Relaxed crystal structures

Rb2Sr3Cl8 (C2/m), relaxed in r2SCAN+rVV10:
{"group": "C2/m", "cell": {"a": 15.534, "b": 8.755, "c": 7.397, "beta": 110.28}, "sites": [["Rb", "4i", 0.2738, 0, 0.8422], ["Sr", "2a", 0, 0, 0], ["Sr", "4h", 0, 0.2596, 0.5], ["Cl", "4i", 0.1019, 0, 0.4134], ["Cl", "4i", 0.3858, 0, 0.5458], ["Cl", "8j", 0.1106, 0.2224, 0.8986]]}

Sr2NCl (R-3m), relaxed in r2SCAN+rVV10:
{"group": "R-3m", "cell": {"a": 3.87, "c": 20.977}, "sites": [["Sr", "6c", 0, 0, 0.2695], ["N", "3a", 0, 0, 0], ["Cl", "3b", 0, 0, 0.5]]}

SrAlSiN3 (Cc), relaxed in r2SCAN+rVV10:
{"group": "Cc", "cell": {"a": 9.844, "b": 5.752, "c": 5.149, "beta": 90.12}, "sites": [["Sr", "4a", 0, 0.3144, 0.52], ["Si", "4a", 0.1751, 0.1492, 0.0319], ["Al", "4a", 0.8202, 0.1517, 0.0388], ["N", "4a", 0.2252, 0.1077, 0.3619], ["N", "4a", 0.7661, 0.1294, 0.3876], ["N", "4a", 0.0045, 0.2065, 0.0183]]}

Sr2LaAlO5 (Ima2), relaxed in r2SCAN+rVV10:
{"group": "Ima2", "cell": {"a": 11.089, "b": 6.798, "c": 6.799}, "sites": [["Sr", "4a", 0, 0, 0], ["Sr", "4b", 0.25, 0.8216, 0.3273], ["La", "4b", 0.25, 0.1731, 0.6815], ["Al", "4a", 0, 0, 0.5012], ["O", "4b", 0.25, 0.0174, 1.0028], ["O", "8c", 0.099, 0.1469, 0.3614], ["O", "8c", 0.1034, 0.8678, 0.6437]]}

Li3SrAlO4 (P-1), relaxed in r2SCAN+rVV10:
{"group": "P-1", "cell": {"a": 5.711, "b": 7.279, "c": 9.672, "alpha": 83.67, "beta": 76.52, "gamma": 79.5}, "sites": [["Sr", "2i", 0.0098, 0.1214, 0.1169], ["Sr", "2i", -0.0312, 0.3658, 0.3766], ["Al", "2i", 0.5399, 0.7096, 0.8662], ["Al", "2i", 0.8373, 0.8038, 0.3462], ["Li", "2i", 0.5324, 0.9297, 0.1286], ["Li", "2i", 0.5251, 0.1819, 0.3857], ["Li", "2i", 0.551, 0.4521, 0.6277], ["Li", "2i", 0.8207, 0.5607, 0.1002], ["Li", "2i", 0.8056, 0.0582, 0.599], ["Li", "2i", 0.8038, 0.3244, 0.8522], ["O", "2i", 0.6655, 0.8843, 0.739], ["O", "2i", 0.3561, 0.8421, 0.0065], ["O", "2i", 0.3557, 0.6164, 0.7767], ["O", "2i", 0.8106, 0.571, 0.901], ["O", "2i", 0.14, 0.6893, 0.3565], ["O", "2i", 0.8289, 0.0319, 0.3956], ["O", "2i", 0.8391, 0.8041, 0.1628], ["O", "2i", 0.6536, 0.6594, 0.4653]]}

Li2SrAl2O2N2 (P42/m), relaxed in r2SCAN+rVV10:
{"group": "P4_2/m", "cell": {"a": 7.921, "c": 3.169}, "sites": [["Sr", "2c", 0, 0.5, 0], ["Al", "4j", 0.1843, 0.8525, 0], ["Li", "4j", 0.6253, 0.6758, 0], ["O", "4j", 0.3928, 0.7552, 0], ["N", "4j", 0.2293, 0.0842, 0]]}

Sr3AlHO4 (I4/mcm), relaxed in r2SCAN+rVV10:
{"group": "I4/mcm", "cell": {"a": 6.703, "c": 11.153}, "sites": [["Sr", "8h", 0.1675, 0.6675, 0], ["Sr", "4a", 0, 0, 0.25], ["Al", "4b", 0, 0.5, 0.25], ["O", "16l", 0.1434, 0.6434, 0.6482], ["H", "4c", 0, 0, 0]]}

Sr2Si5N8 (Pnma), relaxed in r2SCAN+rVV10:
{"group": "Pnma", "cell": {"a": 13.639, "b": 5.693, "c": 9.316}, "sites": [["Sr", "4c", 0.4417, 0.25, 0.5781], ["Sr", "4c", 0.4352, 0.25, 0.9458], ["Si", "8d", 0.3345, 0.5017, 0.2574], ["Si", "4c", 0.0279, 0.25, 0.254], ["Si", "4c", 0.2059, 0.25, 0.0368], ["Si", "4c", 0.2056, 0.25, 0.4786], ["N", "4c", 0.0891, 0.25, 0.0919], ["N", "8d", 0.4571, 0.4982, 0.2384], ["N", "8d", 0.2261, 0.4998, 0.5887], ["N", "4c", 0.2985, 0.25, 0.3516], ["N", "4c", 0.094, 0.25, 0.4093], ["N", "4c", 0.2107, 0.25, 0.8477]]}
